Relaxed structures from a DFT study of the asymmetric 88° grain boundary (9 2 -1)/(-4 3 -19) in C11b WSi2

They can include metastable forms and reference structures, such as a clean host or a free molecule. Learned potentials proposed many of the starting structures, and made any amorphous part.

A form of the boundary (180 Si and 90 W atoms), relaxed in r2SCAN:
270
Lattice="9.0702 0 0.0009 0.5414 12.7866 0.0074 0.4558 -3.5451 32.334" pbc="T T T"
Si 0.828 7.566 0.063
W 1.958 9.927 0.176
Si 3.096 12.287 0.294
Si 3.68 1.824 0.415
W 4.821 4.185 0.543
Si 5.948 6.55 0.628
Si 7.062 8.887 0.736
W 8.197 11.246 0.862
Si 8.795 0.823 0.991
Si 0.843 3.157 1.107
W 1.969 5.521 1.214
Si 3.094 7.886 1.335
Si 4.216 10.219 1.448
W 5.353 12.577 1.557
Si 5.953 2.132 1.686
Si 7.094 4.48 1.792
W 8.216 6.832 1.904
Si 9.342 9.206 2.022
Si 1.382 11.546 2.146
W 1.974 1.123 2.253
Si 3.109 3.475 2.392
Si 4.241 5.825 2.479
W 5.362 8.17 2.546
Si 6.476 10.535 2.712
Si 7.079 0.09 2.832
W 8.218 2.447 2.939
Si 0.287 4.802 3.085
Si 1.387 7.143 3.219
W 2.502 9.498 3.278
Si 3.615 11.868 3.444
Si 4.232 1.413 3.614
W 5.394 3.755 3.64
Si 6.554 6.092 3.776
Si 7.673 8.431 3.818
W 8.74 10.829 3.966
Si 0.302 0.385 4.142
Si 1.404 2.775 4.269
W 2.552 5.113 4.329
Si 3.652 7.454 4.457
Si 4.754 9.807 4.544
W 5.913 12.132 4.633
Si 6.506 1.734 4.793
Si 7.654 4.069 4.927
W 8.819 6.39 5.094
Si 0.829 8.722 5.22
W 2.498 0.749 5.36
Si 1.842 11.143 5.378
Si 3.7 3.137 5.469
Si 4.85 5.423 5.51
W 5.921 7.76 5.505
Si 6.967 9.986 5.627
Si 7.627 -0.242 5.898
W 8.741 2.061 5.981
Si 1.008 4.387 6.237
W 3.114 9.138 6.303
Si 4.069 11.59 6.422
Si 2.124 6.781 6.46
W 9.028 10.239 7.021
Si 8.099 7.934 7.052
Si 6.368 11.653 7.214
W 3.479 4.793 7.498
Si 4.871 6.84 7.563
Si 1.291 1.089 7.657
Si 3.402 2.298 7.709
Si 7.532 3.268 7.656
Si 8.529 5.655 7.752
W 5.953 9.034 7.986
Si 3.665 10.187 8.382
W 7.679 0.013 8.453
Si 5.365 1.249 8.529
Si 1.358 11.514 8.455
W 0.797 3.645 8.648
Si 6.146 4.996 8.606
W 3.002 7.749 8.997
Si 0.831 8.964 9.031
Si 7.669 10.385 9.282
W 5.365 11.663 9.48
Si 2.589 0.174 9.614
Si 9.211 1.51 9.798
Si 4.473 3.883 9.834
Si 2.423 5.356 9.774
W 6.977 2.707 9.912
Si 7.017 7.839 10.019
W 9.296 6.626 10.073
Si 4.779 9.182 10.311
W 2.5 10.58 10.513
Si 8.733 -0.931 10.626
Si 6.487 0.376 10.738
W 4.217 1.627 10.88
Si 1.96 2.961 10.891
Si 8.714 4.294 10.922
W 6.458 5.527 11.129
Si 4.227 6.804 11.097
Si 1.909 8.142 11.315
W 8.738 9.463 11.472
Si 6.471 10.741 11.61
Si 3.644 -0.73 11.77
W 1.369 0.594 11.863
Si 8.159 1.914 12.028
Si 5.859 3.217 12.102
W 3.608 4.486 12.172
Si 1.36 5.778 12.227
Si 8.154 7.074 12.323
W 5.898 8.382 12.501
Si 3.629 9.664 12.645
Si 1.327 10.981 12.78
W 7.608 -0.499 12.917
Si 5.336 0.814 13.032
Si 3.059 2.128 13.125
W 0.796 3.42 13.216
Si 7.604 4.722 13.31
Si 5.32 6.012 13.387
W 3.062 7.305 13.535
Si 0.791 8.592 13.658
Si 7.585 9.901 13.772
W 5.317 11.213 13.929
Si 2.503 -0.266 14.065
Si 9.29 1.049 14.167
W 7.023 2.346 14.296
Si 4.75 3.649 14.396
Si 2.478 4.952 14.473
W 9.293 6.237 14.592
Si 7.029 7.525 14.696
Si 4.751 8.83 14.802
W 2.481 10.141 14.951
Si 8.737 -1.343 15.093
Si 6.457 -0.027 15.201
W 4.187 1.268 15.328
Si 1.919 2.573 15.443
Si 8.719 3.876 15.526
W 6.455 5.166 15.643
Si 4.194 6.456 15.743
Si 1.916 7.76 15.84
W 8.715 9.063 15.979
Si 6.448 10.367 16.113
Si 3.622 -1.107 16.223
W 1.355 0.197 16.357
Si 8.155 1.5 16.496
Si 5.877 2.804 16.593
W 3.616 4.094 16.693
Si 1.352 5.384 16.81
Si 8.151 6.687 16.893
W 5.884 7.992 17.008
Si 3.614 9.287 17.135
Si 1.334 10.603 17.243
W 7.59 -0.881 17.385
Si 5.32 0.43 17.534
Si 3.042 1.735 17.64
W 0.778 3.023 17.744
Si 7.593 4.308 17.863
Si 5.321 5.611 17.94
W 3.048 6.914 18.04
Si 0.781 8.211 18.169
Si 7.567 9.526 18.271
W 4.754 -1.953 18.407
Si 2.486 -0.641 18.564
Si 9.28 0.668 18.678
W 7.009 1.955 18.801
Si 4.75 3.249 18.948
Si 2.466 4.538 19.026
W 9.275 5.841 19.12
Si 7.012 7.132 19.211
Si 4.735 8.446 19.304
W 2.462 9.759 19.419
Si 8.744 -1.721 19.556
Si 6.441 -0.404 19.691
W 4.173 0.878 19.835
Si 1.917 2.186 20.013
Si 8.711 3.482 20.109
W 6.462 4.774 20.164
Si 4.212 6.043 20.234
Si 1.912 7.346 20.308
W 8.702 8.666 20.473
Si 6.427 9.99 20.566
Si 3.6 -1.481 20.726
W 1.333 -0.202 20.864
Si 8.161 1.118 21.021
Si 5.844 2.456 21.239
W 3.613 3.733 21.207
Si 1.357 4.966 21.414
Si 8.11 6.299 21.445
W 5.854 7.633 21.456
Si 3.584 8.884 21.598
Si 1.337 10.191 21.71
W 7.57 -1.32 21.823
Si 5.291 0.078 22.025
Si 3.054 1.421 22.317
W 0.775 2.634 22.263
W 3.094 6.553 22.424
Si 5.598 5.377 22.502
Si 0.86 7.75 22.538
Si 7.648 3.905 22.562
Si 7.481 9.086 22.722
W 4.706 -2.403 22.856
Si 2.401 -1.125 23.054
Si 9.24 0.296 23.305
W 7.068 1.512 23.339
Si 3.925 4.264 23.73
W 9.274 5.615 23.688
Si 4.705 8.011 23.807
Si 8.713 -2.254 23.881
W 2.392 9.247 23.883
Si 6.406 -0.927 23.954
W 4.118 0.226 24.35
Si 1.541 3.605 24.584
Si 6.669 6.962 24.627
Si 2.539 5.993 24.68
Si 8.78 8.171 24.679
Si 5.2 2.42 24.773
W 6.592 4.467 24.838
Si 3.703 -2.393 25.122
W 1.043 -0.979 25.315
Si 1.972 1.326 25.284
Si 6.001 -2.33 25.914
Si 7.947 2.479 25.876
W 6.957 0.123 26.033
Si 9.063 4.873 26.099
W 1.329 7.199 26.355
Si 2.443 9.502 26.438
Si 3.104 -0.726 26.709
W 4.15 1.5 26.831
Si 5.221 3.837 26.826
Si 6.37 6.123 26.867
Si 8.229 -1.882 26.958
W 7.573 8.511 26.976
Si 9.242 0.538 27.116
W 1.252 2.87 27.242
Si 2.417 5.191 27.409
Si 3.565 7.526 27.543
W 4.158 -2.872 27.703
Si 5.317 -0.546 27.792
Si 6.418 1.807 27.879
W 7.519 4.148 28.007
Si 8.667 6.486 28.067
Si 9.768 8.875 28.194
W 1.331 -1.569 28.37
Si 2.397 0.829 28.518
Si 3.517 3.169 28.56
W 4.676 5.505 28.696
Si 5.838 7.847 28.722
Si 6.456 -2.608 28.892
W 7.569 -0.238 29.058
Si 8.684 2.117 29.117
Si 9.784 4.458 29.251
W 1.853 6.813 29.397
Si 2.992 9.17 29.504
Si 3.595 -1.275 29.624
W 4.708 1.09 29.79
Si 5.83 3.435 29.857
Si 6.962 5.785 29.944
W 8.097 8.137 30.083
Si 8.688 -2.286 30.19
Si 0.729 0.054 30.314
W 1.854 2.428 30.432
Si 2.977 4.78 30.544
Si 4.118 7.128 30.65
W 4.718 -3.317 30.779
Si 5.855 -0.959 30.888
Si 6.977 1.374 31.001
W 8.101 3.739 31.122
Si 9.228 6.103 31.229
Si 1.275 8.438 31.345
W 1.874 -1.986 31.474
Si 3.009 0.373 31.6
Si 4.123 2.71 31.708
W 5.25 5.075 31.793
Si 6.391 7.436 31.921
Si 6.975 -3.027 32.042
W 8.113 -0.667 32.16
Si 9.243 1.694 32.273

A form of the boundary (182 Si and 91 W atoms), relaxed in r2SCAN:
273
Lattice="9.0702 0 -0.0098 0.5414 12.7866 0.0008 4.2325 6.2136 32.4188" pbc="T T T"
Si 0.562 1.167 0.059
W 1.697 3.526 0.183
Si 2.83 5.885 0.289
Si 3.95 8.223 0.397
W 5.078 10.585 0.505
Si 5.676 0.16 0.64
Si 6.797 2.493 0.767
W 7.924 4.854 0.866
Si 9.056 7.214 0.984
Si 1.11 9.551 1.09
W 2.242 11.911 1.202
Si 2.836 1.486 1.338
Si 3.955 3.819 1.464
W 5.087 6.181 1.565
Si 6.214 8.545 1.672
Si 7.336 10.88 1.8
W 7.932 0.455 1.916
Si 9.059 2.811 2.047
Si 1.118 5.142 2.141
W 2.252 7.501 2.257
Si 3.388 9.863 2.365
Si 4.51 12.202 2.476
W 5.102 1.779 2.609
Si 6.24 4.132 2.744
Si 7.345 6.471 2.832
W 8.477 8.831 2.913
Si 9.606 11.19 3.072
Si 1.126 0.748 3.182
W 2.257 3.102 3.305
Si 3.389 5.47 3.43
Si 4.517 7.814 3.537
W 5.632 10.158 3.607
Si 6.779 12.521 3.775
Si 7.371 2.056 3.962
W 8.498 4.435 3.982
Si 9.615 6.778 4.092
Si 1.686 9.109 4.203
W 2.805 11.478 4.291
Si 3.424 1.068 4.444
Si 4.533 3.414 4.592
W 5.634 5.757 4.693
Si 6.768 8.103 4.765
Si 7.892 10.509 4.914
W 9.075 12.758 5.017
Si 9.576 2.388 5.222
Si 1.713 4.715 5.28
W 2.851 7.08 5.407
Si 3.882 9.427 5.617
Si 5.058 11.791 5.604
W 5.592 1.367 5.715
Si 6.872 3.654 5.924
W 9.004 8.463 5.929
Si 7.845 6.096 5.986
Si 10.255 10.641 6.096
Si 2.326 13.12 6.178
W 2.814 2.66 6.38
Si 3.974 4.989 6.523
W 6.215 9.767 6.592
Si 5.299 7.421 6.737
Si 7.289 12.236 6.917
Si 10.021 6.473 6.989
W 9.113 4.078 7.099
W 3.284 11.113 7.402
Si 4.444 13.413 7.621
Si 9.58 12.626 7.67
Si 5.23 2.926 7.766
W 6.386 5.284 7.871
Si 10.038 1.953 7.991
Si 3.304 6.845 7.991
W 1.488 8.755 8.093
Si 8.068 9.408 8.278
Si 7.505 2.851 8.548
Si 5.607 10.961 8.526
W 3.52 4.345 8.958
Si 10.303 5.447 9.101
Si 7.993 6.794 9.104
W 5.83 8.145 9.283
Si 3.636 9.434 9.41
Si 10.427 10.952 9.427
W 8.021 11.915 9.574
Si 2.946 1.99 9.693
Si 5.853 13.37 9.69
W 9.763 3.212 10.084
Si 5.219 5.772 10.13
Si 7.466 4.553 10.156
W 2.982 7.095 10.391
Si 9.856 8.334 10.456
Si 7.387 9.708 10.613
W 5.192 10.947 10.827
Si 2.896 12.248 10.758
Si 9.703 13.555 10.754
Si 4.704 3.374 11.03
W 7.48 14.837 10.978
Si 2.418 4.675 11.256
W 9.19 6.015 11.331
Si 6.919 7.28 11.458
Si 4.678 8.562 11.604
W 2.42 9.902 11.776
Si 9.212 11.177 11.773
Si 6.932 12.488 11.907
W 4.61 13.778 11.963
Si 2.372 15.083 12.143
Si 8.613 3.601 12.29
W 6.366 4.917 12.419
Si 4.114 6.2 12.527
Si 10.902 7.532 12.643
W 8.628 8.811 12.697
Si 6.35 10.116 12.911
Si 4.027 11.442 13.017
W 10.861 12.724 13.081
Si 8.617 14.015 13.164
Si 6.333 15.323 13.266
W 3.537 3.833 13.441
Si 10.332 5.135 13.564
Si 8.045 6.446 13.667
W 5.799 7.737 13.811
Si 3.525 9.037 13.917
Si 10.302 10.352 14.01
W 8.045 11.646 14.124
Si 5.776 12.956 14.235
Si 3.491 14.257 14.33
W 10.297 15.554 14.484
Si 7.485 4.059 14.607
Si 5.214 5.364 14.712
W 2.951 6.662 14.834
Si 9.758 7.966 14.948
Si 7.473 9.277 15.05
W 5.202 10.584 15.186
Si 2.923 11.883 15.299
Si 9.726 13.191 15.38
W 7.46 14.477 15.5
Si 5.201 15.774 15.636
Si 2.382 4.293 15.74
W 9.185 5.598 15.872
Si 6.915 6.888 16.001
Si 4.641 8.198 16.092
W 11.44 9.502 16.202
Si 9.169 10.805 16.331
Si 6.894 12.115 16.421
W 4.624 13.406 16.551
Si 11.427 14.711 16.682
Si 8.609 3.23 16.787
W 6.349 4.527 16.923
Si 4.083 5.812 17.042
Si 10.886 7.12 17.123
W 8.607 8.42 17.237
Si 6.336 9.726 17.373
Si 4.051 11.038 17.475
W 10.858 12.342 17.589
Si 8.595 13.64 17.71
Si 6.324 14.945 17.816
W 3.512 3.449 17.939
Si 10.318 4.747 18.093
Si 8.033 6.048 18.188
W 5.764 7.358 18.299
Si 3.507 8.652 18.412
Si 10.284 9.966 18.506
W 8.01 11.267 18.611
Si 5.764 12.558 18.755
Si 3.477 13.868 18.859
W 10.272 15.17 18.981
Si 7.476 3.681 19.157
Si 5.192 4.989 19.259
W 2.948 6.28 19.341
Si 9.782 7.562 19.405
Si 7.459 8.887 19.512
W 5.181 10.193 19.726
Si 2.907 11.471 19.78
Si 9.695 12.803 19.896
W 7.443 14.087 20.004
Si 5.196 15.403 20.133
Si 11.437 3.92 20.28
W 9.199 5.225 20.459
Si 6.877 6.516 20.516
Si 4.597 7.827 20.65
W 11.389 9.102 20.646
Si 9.131 10.442 20.819
Si 6.89 11.723 20.965
W 4.619 12.989 21.092
Si 11.391 14.329 21.166
W 6.329 4.166 21.445
Si 9.105 15.629 21.393
W 8.617 8.056 21.596
Si 4.106 5.449 21.669
Si 10.913 6.756 21.665
Si 6.422 9.296 21.81
Si 3.953 10.669 21.967
W 10.827 11.909 22.032
Si 8.59 13.231 22.292
Si 6.343 14.45 22.266
W 4.046 15.792 22.339
Si 7.956 5.633 22.733
Si 10.863 17.014 22.73
W 5.788 7.089 22.849
Si 3.382 8.052 22.996
Si 10.173 9.569 23.013
W 7.979 10.859 23.14
Si 5.816 12.21 23.318
Si 3.506 13.557 23.322
W 10.289 14.659 23.464
Si 8.202 8.042 23.897
Si 6.304 16.153 23.874
Si 5.741 9.596 24.144
W 12.321 10.248 24.33
Si 10.505 12.158 24.432
Si 3.771 17.05 24.431
W 7.423 13.72 24.551
Si 8.579 16.078 24.657
Si 9.365 5.591 24.802
Si 4.229 6.378 24.753
W 10.525 7.89 25.021
W 4.696 14.925 25.324
Si 3.788 12.53 25.434
Si 6.52 6.768 25.506
Si 8.51 11.582 25.686
W 7.594 9.237 25.831
Si 9.835 14.015 25.9
W 10.995 16.343 26.042
Si 11.483 5.884 26.244
Si 12.624 8.363 26.317
Si 5.964 12.907 26.436
W 4.805 10.541 26.493
Si 6.937 15.35 26.499
W 8.217 17.636 26.707
Si 8.751 7.213 26.819
Si 9.927 9.577 26.805
W 10.958 11.924 27.016
Si 12.096 14.289 27.142
Si 4.233 16.615 27.201
W 4.734 6.245 27.405
Si 5.917 8.495 27.509
Si 7.041 10.901 27.658
W 8.175 13.246 27.729
Si 9.276 15.59 27.831
Si 10.385 17.935 27.978
W 11.004 7.525 28.132
Si 12.123 9.894 28.22
Si 4.194 12.226 28.331
W 5.311 14.569 28.441
Si 6.438 16.947 28.461
Si 7.03 6.483 28.648
W 8.177 8.846 28.815
Si 9.292 11.19 28.886
Si 10.42 13.534 28.993
W 11.552 15.901 29.118
Si 12.683 18.256 29.24
Si 4.203 7.814 29.35
W 5.332 10.173 29.509
Si 6.464 12.533 29.591
Si 7.569 14.872 29.679
W 8.707 17.224 29.813
Si 9.299 6.801 29.947
Si 10.421 9.141 30.058
W 11.557 11.503 30.165
Si 12.691 13.862 30.282
Si 4.75 16.193 30.376
W 5.877 18.549 30.507
Si 6.473 8.124 30.623
Si 7.595 10.458 30.751
W 8.723 12.823 30.858
Si 9.854 15.184 30.958
Si 10.973 17.518 31.085
W 11.567 7.092 31.22
Si 12.699 9.453 31.333
Si 4.753 11.789 31.439
W 5.885 14.149 31.557
Si 7.012 16.511 31.656
Si 8.133 18.843 31.782
W 8.731 8.419 31.918
Si 9.859 10.78 32.026
Si 10.979 13.119 32.133
W 12.113 15.477 32.24
Si 13.247 17.837 32.364

A form of the boundary (182 Si and 91 W atoms), relaxed in r2SCAN:
273
Lattice="9.0702 0 0.0027 0.5414 12.7866 -0.0091 4.2298 -6.168 32.5496" pbc="T T T"
Si 0.563 1.164 0.055
W 1.691 3.528 0.175
Si 2.832 5.888 0.287
Si 3.953 8.224 0.392
W 5.082 10.586 0.507
Si 5.673 0.159 0.643
Si 6.786 2.486 0.774
W 7.924 4.851 0.876
Si 9.061 7.216 0.977
Si 1.115 9.554 1.085
W 2.246 11.913 1.206
Si 2.834 1.493 1.35
Si 3.948 3.82 1.462
W 5.081 6.181 1.563
Si 6.219 8.544 1.671
Si 7.337 10.877 1.796
W 7.933 0.448 1.917
Si 9.065 2.797 2.03
Si 1.129 5.14 2.144
W 2.256 7.505 2.253
Si 3.396 9.867 2.359
Si 4.508 12.205 2.48
W 5.095 1.776 2.611
Si 6.215 4.134 2.735
Si 7.343 6.471 2.826
W 8.49 8.834 2.922
Si 9.615 11.191 3.059
Si 1.124 0.746 3.182
W 2.252 3.104 3.3
Si 3.373 5.471 3.46
Si 4.513 7.812 3.534
W 5.636 10.153 3.612
Si 6.217 -0.26 3.775
Si 7.339 2.07 3.955
W 8.494 4.419 3.967
Si 9.629 6.789 4.078
Si 1.71 9.118 4.186
W 2.807 11.483 4.307
Si 3.402 1.063 4.502
Si 4.51 3.41 4.605
W 5.622 5.767 4.677
Si 6.802 8.088 4.759
Si 7.901 10.492 4.909
W 8.483 0.025 5.018
Si 9.612 2.402 5.126
Si 1.613 4.734 5.368
W 2.827 7.1 5.428
Si 4.542 -1.003 5.607
Si 3.922 9.419 5.571
W 5.595 1.365 5.744
Si 6.776 3.745 5.839
Si 8.005 5.934 5.942
W 9.027 8.418 5.96
Si 10.21 10.695 6.067
Si 1.619 0.316 6.214
W 2.778 2.689 6.359
Si 3.976 4.981 6.527
W 6.269 9.762 6.63
Si 5.296 7.436 6.694
Si 6.797 -0.674 6.96
Si 10.092 6.446 7.092
W 3.311 11.061 7.374
Si 8.484 0.87 7.532
Si 4.055 0.617 7.768
Si 5.322 2.914 7.797
Si 9.928 2.901 7.809
W 6.441 5.321 7.805
Si 7.708 7.44 7.862
Si 3.406 6.862 8.011
W 1.688 8.942 8.034
Si 8.32 9.879 8.275
Si 5.552 11.033 8.547
Si 7.708 3.144 8.649
W 1.651 0.631 8.676
W 3.718 4.449 9.007
Si 10.516 5.648 9.224
W 5.986 8.367 9.336
Si 10.109 -1.698 9.466
Si 3.786 9.63 9.527
W 7.809 -0.575 9.618
Si 5.525 0.681 9.799
Si 3.246 2.114 9.873
Si 7.815 5.022 10.075
Si 5.454 5.942 10.135
W 10.021 3.355 10.168
W 3.232 7.292 10.408
Si 10.08 8.501 10.457
Si 7.66 9.911 10.617
Si 2.687 -0.331 10.848
W 4.959 -1.655 10.907
Si 9.436 0.976 10.877
W 7.199 2.23 11.054
Si 5.004 3.573 11.095
Si 2.688 4.84 11.325
Si 7.255 7.457 11.397
W 9.522 6.17 11.471
Si 4.948 8.758 11.687
Si 8.951 -1.404 11.824
W 2.683 10.097 11.813
Si 6.684 -0.111 11.968
W 4.389 1.209 12.09
Si 2.121 2.479 12.234
Si 8.868 3.802 12.337
W 6.647 5.112 12.435
Si 4.401 6.388 12.565
Si 2.116 7.726 12.686
W 8.915 9.014 12.728
Si 6.652 10.303 12.951
Si 3.79 -1.157 13.084
W 10.611 0.129 13.158
Si 8.353 1.425 13.245
Si 6.088 2.736 13.336
W 3.828 4.029 13.505
Si 10.615 5.321 13.622
Si 8.328 6.641 13.706
W 6.085 7.922 13.85
Si 3.81 9.231 13.977
Si 10.044 -2.24 14.067
W 7.797 -0.952 14.197
Si 5.532 0.358 14.31
Si 3.24 1.659 14.408
W 10.042 2.953 14.547
Si 7.776 4.257 14.655
Si 5.511 5.555 14.752
W 3.246 6.857 14.884
Si 10.044 8.156 14.997
Si 7.762 9.465 15.102
W 4.952 -2.02 15.254
Si 2.675 -0.716 15.368
Si 9.471 0.592 15.454
W 7.211 1.885 15.575
Si 4.951 3.178 15.697
Si 2.673 4.482 15.796
W 9.474 5.789 15.926
Si 7.204 7.08 16.052
Si 4.935 8.386 16.147
W 2.661 9.691 16.263
Si 8.917 -1.791 16.397
Si 6.647 -0.485 16.492
W 4.377 0.806 16.618
Si 11.179 2.113 16.748
Si 8.9 3.417 16.847
W 6.64 4.71 16.969
Si 4.38 6.003 17.09
Si 11.176 7.311 17.176
W 8.899 8.615 17.289
Si 6.089 -2.87 17.442
Si 3.807 -1.561 17.547
W 10.605 -0.262 17.66
Si 8.34 1.04 17.792
Si 6.075 2.339 17.888
W 3.809 3.642 17.997
Si 10.611 4.936 18.136
Si 8.319 6.237 18.233
W 6.054 7.547 18.347
Si 3.807 8.835 18.477
Si 10.041 -2.636 18.567
W 7.766 -1.327 18.694
Si 5.523 -0.046 18.838
Si 3.236 1.274 18.922
W 10.023 2.566 19.039
Si 7.763 3.859 19.208
Si 5.498 5.17 19.298
W 3.24 6.466 19.386
Si 10.061 7.752 19.459
Si 7.199 -3.708 19.593
W 4.936 -2.419 19.816
Si 11.735 -1.131 19.857
Si 9.451 0.207 19.979
W 7.204 1.483 20.109
Si 4.983 2.793 20.207
Si 11.731 4.116 20.31
W 9.462 5.386 20.454
Si 7.167 6.706 20.576
W 11.169 -3.502 20.731
Si 4.9 7.999 20.72
Si 8.903 -2.163 20.857
Si 6.596 -0.862 21.147
W 4.33 0.425 21.072
Si 11.163 1.755 21.219
Si 8.847 3.022 21.449
W 6.652 4.365 21.49
W 8.892 8.25 21.637
Si 4.415 5.619 21.666
Si 11.164 6.926 21.696
Si 6.191 -3.316 21.927
Si 3.771 -1.906 22.087
W 10.619 -0.697 22.136
Si 8.397 0.653 22.409
W 3.83 3.24 22.376
Si 6.036 1.573 22.469
Si 10.605 4.481 22.67
Si 8.326 5.915 22.745
W 6.042 7.17 22.926
Si 10.066 -3.035 23.017
Si 3.742 8.293 23.077
W 7.865 -1.772 23.208
Si 3.335 0.947 23.32
W 10.133 2.146 23.536
Si 6.144 3.452 23.895
W 12.2 5.964 23.867
Si 8.299 -4.438 23.997
Si 5.531 -3.284 24.268
W 12.163 -2.347 24.509
Si 10.445 -0.267 24.533
Si 6.143 -0.845 24.682
W 7.41 1.274 24.738
Si 3.923 3.694 24.735
Si 8.529 3.681 24.747
Si 9.796 5.978 24.776
Si 5.368 5.725 25.012
W 10.54 -4.466 25.169
Si 3.759 0.149 25.452
Si 7.055 7.269 25.584
W 7.582 -3.167 25.914
Si 8.555 -0.841 25.85
Si 9.876 1.614 26.017
W 11.073 3.906 26.185
Si 12.232 6.279 26.33
Si 3.641 -4.1 26.476
W 4.824 -1.823 26.583
Si 5.846 0.661 26.601
Si 7.076 2.85 26.705
W 8.256 5.231 26.8
Si 9.31 7.598 26.937
Si 9.929 -2.823 26.972
W 11.024 -0.505 27.115
Si 12.238 1.862 27.176
Si 4.24 4.193 27.418
W 5.368 6.57 27.526
Si 5.951 -3.897 27.635
Si 7.049 -1.492 27.785
W 8.229 0.828 27.867
Si 9.341 3.185 27.939
Si 10.449 5.533 28.042
W 11.044 -4.888 28.237
Si 12.141 -2.523 28.357
Si 4.223 -0.194 28.466
W 5.357 2.176 28.577
Si 6.512 4.526 28.589
Si 7.634 6.855 28.769
W 8.215 -3.557 28.932
Si 9.339 -1.217 29.01
Si 10.478 1.124 29.083
W 11.599 3.491 29.244
Si 12.727 5.849 29.362
Si 4.236 -4.596 29.485
W 5.362 -2.239 29.622
Si 6.508 0.124 29.717
Si 7.636 2.461 29.809
W 8.757 4.819 29.932
Si 9.343 -5.61 30.064
Si 10.455 -3.271 30.185
W 11.595 -0.909 30.291
Si 12.722 1.455 30.4
Si 4.786 3.798 30.513
W 5.918 6.147 30.627
Si 6.514 -4.282 30.747
Si 7.632 -1.949 30.873
W 8.77 0.414 30.981
Si 9.903 2.776 31.082
Si 11.017 5.102 31.193
W 11.605 -5.318 31.338
Si 12.736 -2.958 31.459
Si 4.79 -0.62 31.566
W 5.927 1.744 31.668
Si 7.065 4.109 31.77
Si 8.178 6.436 31.901
W 8.769 -3.991 32.036
Si 9.899 -1.628 32.152
Si 11.019 0.707 32.257
W 12.16 3.067 32.369
Si 13.288 5.431 32.489
